Relaxed structures from a DFT study of an interstitial O2 molecule in amorphous InGaZnO4 (cooled at 270 K/ps)

They can include metastable forms and reference structures, such as a clean host or a free molecule. Learned potentials proposed many of the starting structures, and made any amorphous part.

A periodic cell (Ga24In24O98Zn24, net moment 2 μB), relaxed in r2SCAN:
170
Lattice="12.8664 0 0 0 12.8664 0 0 0 12.8664" pbc="T T T"
In 1.06 0.543 0.049
Zn 2.421 5.583 0.076
O 0.601 6.245 0.1
O 4.086 6.437 0.133
O 11.246 11.699 0.172
O 6.771 6.809 0.412
O 9.769 6.687 0.658
Zn 9.689 10.623 0.705
O 11.661 4.269 0.912
Zn 9.103 3.006 0.988
Ga 3.048 9.137 1.034
O 6.448 9.868 1.025
Zn 10.82 0.501 1.121
O 5.129 1.158 1.087
Zn 8.154 8.014 1.143
O 3.741 10.889 1.116
O 8.266 11.789 1.261
In 3.583 2.679 1.402
Ga 0.274 3.266 1.438
O 5.301 3.995 1.447
In 0.057 10.206 1.441
O 12.57 1.432 1.527
O 2.03 4.146 1.461
O 7.909 1.637 1.68
O 2.412 0.921 1.793
Ga 10.624 5.552 1.825
Zn 5.107 6.321 1.861
O 1.526 8.784 2.014
Zn 4.099 12.643 1.963
Zn 6.249 2.344 2.225
O 4.235 8.318 2.209
O 10.946 9.906 2.194
O 9.224 4.426 2.35
Zn 8.284 12.855 2.82
O 10.305 0.249 2.999
O 8.273 8.448 3.029
In 4.78 10.136 3.107
O 0.392 11.658 3.086
O 11.121 6.678 3.192
In 0.849 0.928 3.303
Ga 2.215 4.599 3.311
O 3.722 5.81 3.258
O 0.57 3.311 3.429
O 6.58 6.221 3.362
Zn 11.334 11.541 3.406
O 5.368 12.062 3.449
Ga 7.845 4.822 3.485
O 1.205 6.11 3.642
O 3.492 3.169 3.712
In 2.593 7.743 3.679
In 10.238 8.617 3.66
O 6.647 3.393 3.769
Zn 4.994 4.58 4.088
Ga 6.983 7.863 4.23
Ga 12.496 6.604 4.426
O 3.053 10.037 4.365
O 8.043 0.558 4.631
O 5.694 9.091 4.641
Zn 1.624 11.235 4.621
O 10.655 10.515 4.843
O 2.203 0.419 4.881
In 10.148 1.196 4.898
O 12.303 1.215 4.902
O 0.082 8.344 4.919
Zn 3.587 1.801 5.134
Ga 12.488 3.276 5.105
Zn 7.137 2.265 5.246
O 10.587 3.202 5.164
O 8.374 5.01 5.204
In 6.188 12.179 5.417
O 12.336 5.174 5.634
O 5.492 1.27 5.716
O 3.027 7.666 5.731
O 10.492 8.052 5.671
O 5.569 4.847 5.941
O 7.568 7.546 5.974
O 7.635 10.837 6.025
Ga 11.697 9.566 6.112
In 4.092 9.413 6.206
O 0.426 11.421 6.23
Zn 9.429 11.355 6.169
O 0.971 2.783 6.373
Ga 9.483 4.079 6.448
In 0.79 0.655 6.538
Ga 7.086 5.805 6.484
Zn 1.327 7.899 6.483
O 9.883 0.337 6.843
O 8.259 2.697 6.787
O 4.774 11.409 6.902
O 3.626 2.575 6.983
Ga 9.425 7.36 6.954
Ga 4.577 4.261 7.342
O 0.078 9.16 7.438
Ga 12.271 5.402 7.475
O 8.734 5.658 7.478
In 7.254 9.542 7.548
O 10.713 10.636 7.492
In 5.311 1.426 7.835
O 10.81 4.054 7.849
O 5.399 8.786 7.752
Ga 8.663 1.293 7.929
Ga 1.989 3.27 7.87
O 0.734 6.681 7.86
O 2.745 9.899 7.883
Ga 1.06 10.75 7.894
O 2.994 4.854 7.96
O 10.997 6.737 8.053
O 7.124 0.344 8.153
O 6.078 6.021 8.226
O 8.876 8.505 8.244
Zn 11.177 12.437 8.195
O 2.021 12.482 8.18
O 12.355 1.158 8.266
Ga 3.752 11.574 8.537
O 5.637 3.365 8.595
O 0.4 4.198 8.606
Ga 11.92 2.889 8.822
Ga 5.266 7.506 9.007
In 12.26 8.081 9.095
Zn 9.726 10.2 9.194
O 4.699 0.181 9.331
Ga 6.588 4.703 9.427
In 1.997 5.981 9.364
O 2.154 2.309 9.503
In 9.743 5.686 9.467
O 7.721 10.407 9.526
O 9.395 1.623 9.565
O 3.564 7.321 9.575
O 8.289 4.258 9.726
O 0.757 10.411 9.733
Zn 6.766 12.079 9.735
Zn 1.502 0.475 9.846
In 2.566 9.119 9.986
O 10.667 11.915 10.016
O 10.997 9.192 10.299
O 3.739 10.769 10.285
O 0.988 7.65 10.374
O 11.531 3.068 10.613
O 5.997 8.043 10.629
O 11.379 6.139 10.788
O 8.758 7.013 10.829
Zn 7.804 8.826 10.797
In 10.909 0.981 10.909
Zn 8.44 2.728 10.869
O 5.736 5.212 10.982
O 0.006 0.268 11.083
O 1.852 4.839 11.09
Ga 2.291 3.046 11.172
In 12.226 10.947 11.236
In 4.778 0.849 11.414
O 6.651 1.993 11.47
O 2.759 0.327 11.59
O 6.296 12.245 11.594
In 12.51 4.653 11.725
Ga 5.486 6.844 11.91
In 10.517 7.87 11.899
O 3.914 2.828 12.037
Zn 2.957 11.243 12.032
Ga 0.854 7.873 12.241
O 2.491 8.818 12.196
Zn 8.31 5.854 12.339
O 0.916 2.738 12.437
In 5.959 3.729 12.397
O 8.139 3.98 12.488
O 8.88 9.163 12.55
O 9.675 1.4 12.58
O 12.296 8.976 12.594
In 7.582 0.412 12.835
O 5.948 9.812 12.788
O 1.099 11.275 12.808

A periodic cell (Ga24In24O98Zn24, net moment 2 μB), relaxed in HSE06:
170
Lattice="12.8664 0 0 0 12.8664 0 0 0 12.8664" pbc="T T T"
In 1.073 0.546 0.049
Zn 2.428 5.578 0.063
O 0.616 6.249 0.075
O 4.095 6.436 0.123
O 11.269 11.668 0.184
O 6.781 6.808 0.403
O 9.787 6.673 0.645
Zn 9.699 10.606 0.709
O 11.685 4.28 0.912
Zn 9.091 3.008 0.982
Ga 3.019 9.151 1.044
O 6.418 9.904 0.989
Zn 10.833 0.478 1.116
O 5.108 1.17 1.106
Zn 8.181 7.986 1.147
O 3.736 10.885 1.13
O 8.306 11.813 1.241
In 3.58 2.676 1.39
Ga 0.284 3.261 1.435
O 5.297 3.985 1.43
In 0.047 10.213 1.431
O 12.582 1.43 1.518
O 2.04 4.14 1.459
O 7.901 1.639 1.661
O 2.403 0.932 1.794
Ga 10.629 5.545 1.822
Zn 5.105 6.312 1.855
O 1.512 8.806 2.036
Zn 4.092 12.643 1.967
Zn 6.246 2.348 2.222
O 4.205 8.327 2.215
O 10.959 9.89 2.211
O 9.227 4.427 2.351
Zn 8.314 0.006 2.808
O 10.329 0.251 3.011
O 8.289 8.429 3.035
In 4.743 10.13 3.132
O 0.392 11.665 3.084
O 11.123 6.667 3.191
In 0.843 0.926 3.298
Ga 2.226 4.593 3.302
O 3.727 5.807 3.254
O 0.575 3.311 3.424
O 6.59 6.213 3.358
Zn 11.34 11.526 3.419
Ga 7.851 4.815 3.493
O 5.348 12.041 3.467
O 1.219 6.106 3.642
O 3.496 3.174 3.715
In 2.603 7.726 3.672
In 10.248 8.604 3.665
O 6.654 3.389 3.771
Zn 4.998 4.577 4.093
Ga 6.984 7.857 4.226
Ga 12.504 6.582 4.412
O 3.049 10.05 4.396
O 8.061 0.557 4.626
O 5.689 9.079 4.629
Zn 1.616 11.252 4.629
O 10.648 10.505 4.85
O 2.191 0.436 4.877
In 10.159 1.2 4.9
O 12.31 1.224 4.899
O 0.033 8.315 4.94
Zn 3.578 1.812 5.148
Ga 12.5 3.269 5.104
Zn 7.14 2.244 5.246
O 10.597 3.194 5.176
O 8.377 4.997 5.21
In 6.159 12.168 5.419
O 12.347 5.165 5.631
O 5.496 1.254 5.741
O 3.007 7.681 5.716
O 10.441 8.062 5.679
O 5.563 4.846 5.948
O 7.557 7.524 5.965
Ga 11.647 9.538 6.134
O 7.606 10.862 6.062
In 4.087 9.403 6.214
Zn 9.412 11.361 6.154
O 0.431 11.45 6.253
O 0.983 2.775 6.374
In 0.789 0.662 6.537
Ga 9.485 4.073 6.451
Ga 7.083 5.793 6.48
Zn 1.304 7.907 6.473
O 9.877 0.34 6.834
O 8.266 2.695 6.788
O 4.769 11.391 6.912
O 3.639 2.582 6.995
Ga 9.385 7.361 6.958
Ga 4.582 4.265 7.354
O 0.055 9.175 7.44
Ga 12.267 5.409 7.468
O 8.727 5.655 7.479
O 10.682 10.637 7.49
In 7.239 9.569 7.577
O 5.406 8.772 7.741
In 5.321 1.433 7.849
O 10.812 4.064 7.848
Ga 8.67 1.298 7.93
Ga 1.994 3.274 7.871
O 0.726 6.688 7.862
O 2.733 9.893 7.882
Ga 1.06 10.755 7.896
O 3.001 4.85 7.977
O 10.99 6.743 8.052
O 7.129 0.373 8.192
O 6.063 6.011 8.228
O 8.842 8.507 8.242
Zn 11.165 12.443 8.19
O 2.025 12.482 8.189
O 12.349 1.167 8.253
Ga 3.743 11.58 8.537
O 5.651 3.367 8.592
O 0.401 4.203 8.582
Ga 11.929 2.898 8.813
Ga 5.256 7.5 9
In 12.257 8.082 9.086
Zn 9.733 10.201 9.198
O 4.694 0.19 9.329
Ga 6.593 4.707 9.427
In 1.995 5.992 9.354
O 2.143 2.316 9.504
In 9.75 5.692 9.46
O 7.726 10.411 9.538
O 9.413 1.632 9.561
O 3.55 7.336 9.558
O 8.294 4.279 9.736
O 0.755 10.422 9.735
Zn 6.777 12.087 9.752
Zn 1.509 0.479 9.854
In 2.557 9.126 9.981
O 10.686 11.928 10.023
O 11.004 9.183 10.294
O 3.728 10.765 10.277
O 0.984 7.662 10.36
O 11.562 3.068 10.607
O 5.999 8.018 10.618
O 11.374 6.126 10.793
O 8.777 7.008 10.823
Zn 7.81 8.804 10.787
In 10.924 0.996 10.9
Zn 8.436 2.732 10.857
O 5.75 5.2 10.989
O 0.009 0.276 11.098
O 1.846 4.841 11.069
Ga 2.292 3.054 11.167
In 12.233 10.958 11.236
In 4.782 0.856 11.407
O 6.652 1.996 11.475
O 2.774 0.326 11.602
O 6.298 12.273 11.605
In 12.515 4.658 11.726
Ga 5.498 6.83 11.908
In 10.522 7.865 11.89
O 3.915 2.825 12.026
Zn 2.954 11.242 12.031
Ga 0.847 7.879 12.223
O 2.48 8.822 12.202
Zn 8.318 5.849 12.332
O 0.931 2.743 12.439
In 5.962 3.72 12.394
O 8.134 3.977 12.484
O 9.692 1.387 12.572
O 12.293 8.973 12.588
O 8.893 9.145 12.553
In 7.605 0.414 12.826
O 5.947 9.811 12.766
O 1.099 11.282 12.813

A periodic cell (Ga24In24O98Zn24, charge -1, net moment 1 μB), relaxed in r2SCAN:
170
Lattice="12.8664 0 0 0 12.8664 0 0 0 12.8664" pbc="T T T"
In 0.781 0.659 0.012
O 0.757 11.378 0.018
In 7.075 0.402 0.142
O 4.083 6.502 0.125
Zn 2.428 5.617 0.155
O 0.694 6.404 0.15
O 6.761 6.793 0.495
O 9.703 6.753 0.719
Zn 9.486 10.746 0.732
Zn 9.018 3.018 1.011
O 11.709 4.478 1.018
Ga 3.132 9.154 1.047
Zn 3.674 12.632 1.049
Zn 10.67 0.661 1.249
O 5.077 1.114 1.236
Zn 8.112 8.02 1.2
O 7.884 11.674 1.22
O 3.847 10.821 1.372
Ga 0.197 3.321 1.518
O 5.2 3.98 1.494
O 1.982 4.173 1.494
In 0.051 10.069 1.527
O 12.486 1.49 1.647
In 3.52 2.671 1.558
O 2.245 1.002 1.719
O 7.851 1.579 1.714
Ga 10.583 5.648 1.904
Zn 5.073 6.425 1.906
O 1.607 8.783 2.045
O 10.86 9.931 2.14
O 4.321 8.344 2.243
Zn 6.223 2.383 2.268
O 9.136 4.513 2.297
Zn 7.889 12.64 2.893
O 10.129 0.075 2.98
O 8.237 8.457 3.086
In 4.864 10.283 3.145
O 0.364 11.577 3.119
In 0.838 0.857 3.296
O 3.692 5.83 3.287
O 11.13 6.758 3.264
Ga 2.155 4.646 3.355
O 6.518 6.25 3.41
Zn 11.295 11.502 3.396
O 0.568 3.357 3.46
Ga 7.798 4.876 3.482
O 6.022 11.909 3.541
O 1.196 6.187 3.716
In 2.652 7.783 3.737
In 10.195 8.64 3.739
O 3.448 3.199 3.793
O 6.613 3.452 3.802
Zn 4.962 4.63 4.152
Ga 6.947 7.867 4.298
O 3.118 10.03 4.395
Ga 12.491 6.657 4.541
Zn 1.613 11.126 4.632
O 8.053 0.588 4.678
O 5.672 9.093 4.7
In 10.109 1.193 4.765
O 2.2 0.347 4.861
O 12.278 1.157 4.857
O 10.582 3.21 4.946
O 10.69 10.429 4.851
Ga 12.484 3.252 5.103
O 0.149 8.389 5.058
Zn 3.534 1.782 5.185
Zn 7.13 2.247 5.201
O 8.412 5.109 5.165
In 6.29 12.156 5.555
O 5.502 1.254 5.739
O 12.35 5.148 5.654
O 3.038 7.646 5.807
O 10.575 7.96 5.761
O 5.568 4.879 6.023
O 7.543 7.55 6.04
In 4.137 9.378 6.241
Ga 11.804 9.576 6.188
O 7.729 10.837 6.186
O 0.421 11.248 6.248
Zn 9.516 11.367 6.172
O 1.02 2.713 6.304
Ga 9.539 4.088 6.302
In 0.756 0.561 6.46
Ga 7.146 5.789 6.548
Zn 1.359 7.886 6.634
O 9.98 0.362 6.737
O 8.289 2.752 6.692
O 4.745 11.391 6.872
O 3.622 2.53 7.027
Ga 9.603 7.189 7.096
Ga 4.525 4.224 7.357
Ga 12.34 5.184 7.516
O 8.785 5.524 7.513
In 7.357 9.365 7.521
O 10.795 10.661 7.47
O 10.889 3.845 7.606
O 0.056 9.087 7.676
Ga 8.88 1.445 7.839
In 5.461 1.5 7.823
Ga 1.943 3.144 7.913
O 0.746 6.541 7.909
O 5.432 8.818 7.871
O 2.704 9.818 7.876
O 2.941 4.758 8.008
Ga 1.036 10.698 8.013
O 1.976 12.452 8.126
O 7.324 0.569 8.239
O 12.502 1.093 8.243
O 11.035 6.45 8.184
Zn 11.155 12.508 8.235
O 6.274 6.049 8.326
O 8.992 8.405 8.276
Ga 3.731 11.634 8.449
O 5.581 3.413 8.657
O 0.371 3.937 8.659
Ga 11.646 2.734 8.931
Ga 5.441 7.492 9.092
Zn 9.809 10.073 9.102
O 4.627 0.266 9.183
O 10.06 1.637 9.248
In 12.224 7.834 9.229
In 2.075 5.976 9.394
O 7.845 10.428 9.442
Ga 6.681 4.658 9.478
Zn 1.028 0.535 9.606
O 2.225 2.169 9.648
In 9.889 5.25 9.64
O 3.73 7.21 9.634
O 8.261 3.837 9.699
Zn 7.447 12.272 9.765
In 2.81 9.042 9.915
O 0.864 10.682 9.943
O 10.606 11.782 9.939
O 3.687 10.854 10.175
O 1.166 7.767 10.326
O 11.018 9.159 10.316
O 11.227 3.776 10.468
O 6.031 8.142 10.75
O 11.614 6.481 10.868
O 8.841 6.562 10.883
Zn 8.122 2.454 11.013
O 5.751 5.242 10.983
O 12.638 0.424 11.061
In 4.321 1.025 11.053
O 1.788 4.916 11.124
Zn 7.463 9.425 11.073
O 6.133 11.295 11.119
O 8.264 0.457 11.206
In 10.421 0.599 11.182
Ga 2.058 3.118 11.218
In 12.057 10.887 11.285
O 6.162 1.907 11.5
Zn 2.249 11.182 11.53
In 12.457 4.846 11.838
In 10.319 7.862 11.842
O 2.751 0.142 12.043
Ga 5.542 6.849 11.954
O 5.496 12.061 12.015
O 3.643 2.851 12.132
Ga 0.846 7.979 12.172
O 2.449 9.069 12.201
O 0.659 2.857 12.432
In 5.679 3.725 12.393
O 7.83 3.833 12.542
Zn 8.259 5.688 12.48
O 12.248 9.012 12.615
O 8.717 9.197 12.551
O 10.139 1.921 12.778
O 10.812 11.937 12.806

A periodic cell (Ga24In24O98Zn24, charge -1, net moment 1 μB), relaxed in HSE06:
170
Lattice="12.8664 0 0 0 12.8664 0 0 0 12.8664" pbc="T T T"
In 0.792 0.665 0.004
O 0.742 11.39 0.019
In 7.083 0.414 0.139
Zn 2.441 5.609 0.14
O 0.721 6.411 0.13
O 4.102 6.485 0.116
O 6.774 6.795 0.483
O 9.72 6.745 0.715
Zn 9.481 10.746 0.722
Zn 9.015 3.014 1.008
O 11.733 4.494 1.015
Ga 3.106 9.176 1.063
Zn 3.664 12.632 1.067
Zn 10.689 0.653 1.247
O 5.07 1.11 1.239
Zn 8.134 8.005 1.204
O 7.885 11.694 1.208
O 3.835 10.824 1.409
In 3.519 2.663 1.546
Ga 0.208 3.322 1.511
O 5.193 3.955 1.47
O 1.995 4.164 1.488
In 0.045 10.078 1.519
O 12.506 1.493 1.635
O 2.24 1.012 1.718
O 7.842 1.582 1.708
Ga 10.591 5.644 1.905
Zn 5.071 6.442 1.904
O 1.592 8.806 2.067
O 10.872 9.92 2.15
O 4.291 8.347 2.245
Zn 6.22 2.39 2.261
O 9.142 4.515 2.3
Zn 7.883 12.643 2.892
O 10.148 0.084 2.989
O 8.255 8.445 3.095
O 0.361 11.583 3.113
In 4.847 10.278 3.164
In 0.831 0.849 3.287
Ga 2.167 4.642 3.341
O 3.7 5.826 3.283
O 11.132 6.75 3.272
O 6.532 6.251 3.403
Zn 11.293 11.49 3.404
O 0.571 3.367 3.452
Ga 7.803 4.874 3.487
O 6.023 11.883 3.56
O 1.216 6.186 3.71
In 2.666 7.775 3.731
In 10.206 8.632 3.746
O 3.452 3.198 3.784
O 6.618 3.452 3.802
Zn 4.967 4.628 4.153
Ga 6.953 7.865 4.3
O 3.12 10.041 4.412
Ga 12.508 6.637 4.524
Zn 1.607 11.132 4.634
O 8.062 0.587 4.672
O 5.663 9.077 4.69
In 10.112 1.196 4.765
O 12.282 1.163 4.847
O 2.185 0.357 4.852
O 10.678 10.421 4.854
O 10.591 3.201 4.961
Ga 12.495 3.246 5.097
O 0.109 8.362 5.079
Zn 3.517 1.791 5.19
Zn 7.127 2.233 5.202
O 8.411 5.106 5.167
In 6.269 12.148 5.561
O 12.365 5.144 5.652
O 5.507 1.238 5.768
O 3.024 7.663 5.792
O 10.526 7.985 5.777
O 5.562 4.886 6.028
O 7.529 7.547 6.041
In 4.134 9.372 6.243
Ga 11.76 9.554 6.206
O 7.704 10.861 6.229
Zn 9.5 11.371 6.164
O 1.025 2.698 6.301
Ga 9.536 4.087 6.301
O 0.416 11.261 6.256
In 0.746 0.557 6.451
Ga 7.143 5.79 6.545
Zn 1.344 7.898 6.632
O 9.966 0.369 6.731
O 8.292 2.753 6.688
O 4.731 11.38 6.88
O 3.627 2.54 7.025
Ga 9.585 7.192 7.112
Ga 4.523 4.223 7.358
Ga 12.335 5.196 7.512
O 8.779 5.529 7.509
In 7.354 9.375 7.537
O 10.768 10.666 7.47
O 10.874 3.866 7.613
O 0.028 9.095 7.683
In 5.46 1.501 7.839
Ga 8.88 1.457 7.839
Ga 1.938 3.148 7.906
O 0.743 6.547 7.918
O 5.439 8.808 7.86
O 2.681 9.794 7.869
O 2.943 4.754 8.02
Ga 1.029 10.695 8.008
O 1.97 12.447 8.116
O 12.494 1.093 8.227
O 11.032 6.458 8.193
Zn 11.133 12.517 8.237
O 7.324 0.603 8.273
O 6.268 6.041 8.326
O 8.965 8.401 8.287
Ga 3.716 11.647 8.446
O 5.586 3.412 8.646
O 0.359 3.937 8.627
Ga 11.647 2.744 8.917
Ga 5.438 7.485 9.081
Zn 9.815 10.067 9.108
O 4.599 0.286 9.19
O 10.069 1.641 9.245
In 12.229 7.835 9.236
In 2.081 5.988 9.385
Ga 6.68 4.654 9.47
O 7.853 10.426 9.458
Zn 1.012 0.539 9.591
O 2.195 2.178 9.632
In 9.893 5.242 9.628
O 3.728 7.22 9.622
O 8.26 3.846 9.703
Zn 7.504 12.278 9.771
In 2.814 9.046 9.9
O 0.846 10.709 9.939
O 10.611 11.792 9.952
O 3.675 10.85 10.154
O 1.178 7.788 10.315
O 11.024 9.155 10.322
O 11.244 3.802 10.453
O 6.042 8.111 10.738
O 8.882 6.547 10.886
O 11.651 6.501 10.883
Zn 8.13 2.461 11.017
O 5.765 5.223 10.987
O 12.64 0.444 11.069
In 4.324 1.01 11.07
O 1.786 4.915 11.098
Zn 7.483 9.38 11.061
O 8.284 0.475 11.223
In 10.436 0.606 11.191
Ga 2.058 3.121 11.2
O 6.161 11.297 11.172
In 12.053 10.889 11.285
O 6.157 1.879 11.521
Zn 2.232 11.177 11.519
In 12.469 4.857 11.835
In 10.337 7.852 11.843
O 2.759 0.13 12.047
Ga 5.554 6.831 11.951
O 5.479 12.001 12.033
O 3.644 2.841 12.106
Ga 0.847 7.987 12.157
O 2.447 9.078 12.21
O 0.673 2.867 12.426
In 5.679 3.707 12.382
O 7.823 3.828 12.54
Zn 8.265 5.684 12.476
O 8.735 9.182 12.549
O 12.257 9.02 12.612
O 10.154 1.921 12.785
O 10.812 11.932 12.801

A periodic cell (Ga24In24O98Zn24, charge -2), relaxed in r2SCAN:
170
Lattice="12.8664 0 0 0 12.8664 0 0 0 12.8664" pbc="T T T"
In 0.786 0.66 0.024
O 0.749 11.374 0.023
In 7.126 0.287 0.104
Zn 2.44 5.601 0.136
O 0.706 6.392 0.132
O 4.079 6.514 0.112
O 6.759 6.79 0.502
O 9.696 6.754 0.711
Zn 9.519 10.71 0.744
Zn 9.026 2.988 0.982
O 11.726 4.489 1.015
Ga 3.127 9.142 1.048
Zn 3.709 12.624 1.025
Zn 8.105 8.035 1.187
Zn 10.686 0.647 1.269
O 5.043 1.154 1.257
O 7.928 11.615 1.278
O 3.774 10.821 1.428
Ga 0.201 3.318 1.515
O 5.205 4.004 1.476
O 1.987 4.176 1.496
In 0.062 10.059 1.528
In 3.519 2.669 1.558
O 2.248 0.987 1.723
O 7.853 1.533 1.66
O 12.503 1.489 1.666
Ga 10.581 5.646 1.891
Zn 5.075 6.404 1.891
O 1.604 8.757 2.047
Zn 6.249 2.385 2.215
O 4.327 8.339 2.236
O 10.879 9.914 2.154
O 9.138 4.498 2.279
Zn 7.888 12.633 2.9
O 10.144 0.07 3
O 8.236 8.447 3.082
O 0.366 11.563 3.129
In 4.852 10.279 3.152
In 0.853 0.842 3.299
O 3.693 5.829 3.281
O 11.131 6.753 3.255
Ga 2.153 4.647 3.356
O 6.52 6.24 3.405
Zn 11.298 11.489 3.408
O 0.571 3.367 3.461
Ga 7.802 4.867 3.466
O 6.001 11.911 3.551
O 1.198 6.189 3.726
In 2.661 7.775 3.74
In 10.19 8.63 3.741
O 3.449 3.203 3.8
O 6.619 3.436 3.775
Zn 4.971 4.62 4.13
Ga 6.946 7.86 4.295
O 3.111 10.013 4.409
Ga 12.488 6.667 4.54
Zn 1.606 11.105 4.641
O 8.047 0.59 4.67
O 5.66 9.074 4.693
In 10.108 1.188 4.775
O 2.207 0.341 4.873
O 12.283 1.153 4.857
O 10.585 3.205 4.945
O 10.67 10.422 4.859
Ga 12.487 3.252 5.098
O 0.154 8.399 5.056
Zn 3.539 1.782 5.189
Zn 7.12 2.245 5.195
O 8.409 5.1 5.15
O 12.344 5.153 5.646
In 6.275 12.158 5.564
O 10.591 7.94 5.749
O 5.502 1.256 5.763
O 3.042 7.631 5.81
O 5.567 4.894 6.004
O 7.554 7.552 6.032
Ga 11.799 9.587 6.191
O 7.713 10.829 6.173
O 0.409 11.238 6.245
Zn 9.499 11.364 6.187
O 1.017 2.713 6.3
Ga 9.534 4.086 6.295
In 4.139 9.364 6.25
In 0.755 0.556 6.461
Ga 7.144 5.797 6.541
Zn 1.365 7.902 6.638
O 9.962 0.361 6.741
O 8.289 2.746 6.681
O 4.726 11.383 6.873
O 3.62 2.545 7.019
Ga 9.595 7.191 7.082
Ga 4.516 4.241 7.333
Ga 12.334 5.202 7.504
O 8.783 5.524 7.497
O 10.787 10.672 7.479
O 10.878 3.854 7.604
In 7.364 9.393 7.564
O 0.035 9.086 7.677
In 5.455 1.521 7.855
Ga 8.868 1.45 7.85
Ga 1.935 3.156 7.905
O 0.744 6.554 7.906
O 5.438 8.821 7.873
O 2.68 9.786 7.868
O 2.93 4.776 7.98
Ga 1.024 10.689 8.02
O 1.96 12.437 8.117
O 12.506 1.093 8.235
O 11.029 6.452 8.18
O 7.312 0.593 8.278
O 6.285 6.072 8.323
O 9.01 8.411 8.26
Zn 11.14 12.522 8.253
Ga 3.724 11.643 8.453
O 5.587 3.452 8.624
O 0.359 3.962 8.637
Ga 11.658 2.737 8.911
Ga 5.452 7.507 9.108
Zn 9.799 10.09 9.125
O 4.57 0.291 9.177
O 10.083 1.634 9.228
In 12.217 7.834 9.232
In 2.074 5.975 9.389
O 7.863 10.449 9.421
Ga 6.687 4.677 9.471
Zn 1.038 0.537 9.607
O 2.173 2.19 9.608
In 9.899 5.232 9.629
O 3.732 7.21 9.623
O 8.263 3.837 9.67
Zn 7.425 12.299 9.826
In 2.813 9.041 9.919
O 0.843 10.673 9.944
O 10.618 11.797 9.963
O 3.655 10.865 10.166
O 1.165 7.762 10.324
O 11.013 9.157 10.318
O 11.239 3.761 10.462
O 6.03 8.158 10.763
O 8.832 6.516 10.876
O 11.607 6.475 10.869
Zn 8.098 2.47 10.993
O 5.759 5.249 10.981
O 12.652 0.433 11.066
In 4.415 0.887 11.132
O 1.811 4.893 11.11
O 8.339 0.531 11.229
In 10.461 0.642 11.197
Ga 2.086 3.086 11.209
Zn 7.316 9.621 11.155
O 6.284 11.349 11.153
In 12.05 10.885 11.298
O 6.173 1.946 11.405
Zn 2.237 11.184 11.53
In 12.47 4.836 11.828
In 10.267 7.855 11.807
O 2.717 0.149 12.026
Ga 5.551 6.855 11.953
O 3.651 2.811 12.136
Ga 0.836 7.976 12.168
O 2.443 9.067 12.202
O 5.493 12.108 12.154
O 0.674 2.86 12.432
In 5.662 3.702 12.368
O 7.825 3.823 12.543
Zn 8.25 5.675 12.492
O 8.698 9.201 12.541
O 12.244 9.007 12.618
O 10.253 1.952 12.82
O 10.819 11.935 12.824
